Relaxed point defects in Cu2ZnSiTe4 (I-4)

Each is one defect in a periodic cell, named by the atoms that it adds and removes. Nearby atoms may have rearranged, and its site needn't be the most stable one. Unless it was free, the lattice is the bulk crystal's, which may come from another functional.

One Te vacancy (Cu12Si6Te23Zn6, charge -3, atomic moments summing to 0.6 μB), relaxed in r2SCAN:
47
Lattice="2.9923 -8.9768 -5.9349 2.9923 8.9768 -5.9349 8.9768 -2.9923 5.9349" pbc="T T T"
Cu 5.912 2.781 -8.897
Cu 6.102 -2.975 -8.811
Te 7.554 -1.339 -7.512
Te 4.658 -4.492 -7.338
Te 4.508 1.415 -7.291
Cu 8.988 -2.882 -6.009
Cu 3.074 -3.045 -5.892
Si 6.058 -0.121 -5.923
Cu 3.031 2.986 -5.859
Si 6 -6.138 -5.761
Cu 14.904 -3.023 -5.835
Zn 4.257 -7.47 -4.524
Te 7.646 -4.504 -4.531
Te 10.521 -1.457 -4.461
Te 7.552 1.403 -4.458
Te 4.534 4.539 -4.453
Te 13.507 -4.603 -4.419
Te 4.515 -1.51 -4.387
Zn 6.058 -3.15 -2.969
Zn 6.039 2.97 -2.967
Cu 8.959 -6.019 -2.916
Zn 11.99 -3.045 -2.942
Cu 9.011 -0.051 -2.919
Cu 3.049 -0.01 -2.91
Te 7.492 -7.614 -1.568
Te 4.49 -4.743 -1.587
Te 4.546 1.468 -1.45
Te 7.595 4.516 -1.468
Te 10.493 -10.521 -1.422
Te 10.458 -4.578 -1.415
Te 7.534 -1.543 -1.418
Te 1.554 -1.42 -1.367
Te 10.474 1.457 -1.434
Cu 6.082 -6.103 -0.058
Si 9 -8.922 -0.042
Si 3.155 -2.991 0.014
Si 9.011 -3.038 0.038
Si 8.975 2.952 0.043
Cu 5.953 -0.105 0.086
Te 10.567 -7.573 1.521
Te 7.453 -4.489 1.466
Te 10.522 -1.562 1.52
Te 7.459 1.478 1.512
Te 4.356 -1.417 1.62
Cu 5.997 -2.915 2.904
Zn 9.058 -5.956 3.017
Zn 9.047 0.027 3.056
